Relaxed structures from a DFT study of one Rh atom on free-standing monolayer 1H-MoSe2 with two Se vacancies, one in each face and as close as they can be

They can include metastable forms and reference structures, such as a clean host or a free molecule. Learned potentials proposed many of the starting structures, and made any amorphous part.

A slab (Mo27RhSe52, net moment 3 μB), relaxed in r2SCAN+rVV10:
80
Lattice="14.8664 8.5831 0 -14.8664 8.5831 0 0 0 17" pbc="T T F"
Se -1.599 2.758 6.72
Se 1.595 2.758 6.719
Se -4.94 2.851 6.718
Se 4.937 2.851 6.718
Se -9.94 5.738 6.723
Se -6.613 5.723 6.719
Se -3.293 5.691 6.72
Se -0.002 5.69 6.723
Se 3.29 5.691 6.72
Se 6.61 5.723 6.719
Se 9.938 5.738 6.723
Se -11.681 8.588 6.72
Se -8.294 8.588 6.72
Se -4.957 8.583 6.722
Se -1.652 8.579 6.719
Se 1.65 8.579 6.719
Se 4.955 8.583 6.722
Se 8.291 8.587 6.72
Se 11.679 8.587 6.72
Se -6.606 11.447 6.719
Se 6.604 11.447 6.72
Se -3.284 11.47 6.72
Se -0.001 11.463 6.718
Se 3.282 11.47 6.72
Se -1.59 14.403 6.72
Se 1.589 14.403 6.719
Mo -1.498 0.864 8.386
Mo 1.495 0.865 8.386
Mo -6.603 3.812 8.374
Mo -3.281 3.774 8.375
Mo -0.002 3.768 8.384
Mo 3.278 3.774 8.375
Mo 6.6 3.811 8.374
Mo -11.605 6.699 8.385
Mo -8.276 6.68 8.374
Mo -4.949 6.665 8.373
Mo -1.649 6.66 8.374
Mo 1.647 6.66 8.374
Mo 4.947 6.665 8.373
Mo 8.274 6.68 8.374
Mo 11.603 6.699 8.384
Mo -9.96 9.536 8.375
Mo -6.622 9.536 8.373
Mo -3.299 9.548 8.373
Mo -0.001 9.543 8.374
Mo 3.297 9.548 8.373
Mo 6.62 9.536 8.373
Mo 9.958 9.536 8.375
Mo -4.945 12.409 8.374
Mo -1.629 12.439 8.375
Mo 1.628 12.439 8.375
Mo 4.943 12.409 8.374
Mo 0 15.437 8.386
Se -1.605 2.756 10.035
Se 1.601 2.755 10.036
Se -4.943 2.853 10.029
Se 4.94 2.853 10.029
Se -9.931 5.733 10.031
Se -6.612 5.724 10.028
Se -3.294 5.693 10.028
Se -0.001 5.7 10.031
Se 3.292 5.693 10.028
Se 6.609 5.723 10.027
Se 9.929 5.733 10.031
Se -11.681 8.594 10.036
Se -8.291 8.588 10.028
Se -4.957 8.583 10.024
Se -1.653 8.579 10.027
Se 1.651 8.579 10.027
Se 4.955 8.583 10.024
Se 8.289 8.588 10.028
Se 11.678 8.593 10.036
Se -6.606 11.446 10.027
Se 6.604 11.446 10.027
Se -3.285 11.467 10.028
Se -0.001 11.459 10.029
Se 3.283 11.468 10.028
Se -1.585 14.399 10.035
Se 1.583 14.4 10.036
Rh -0.001 0 10.282
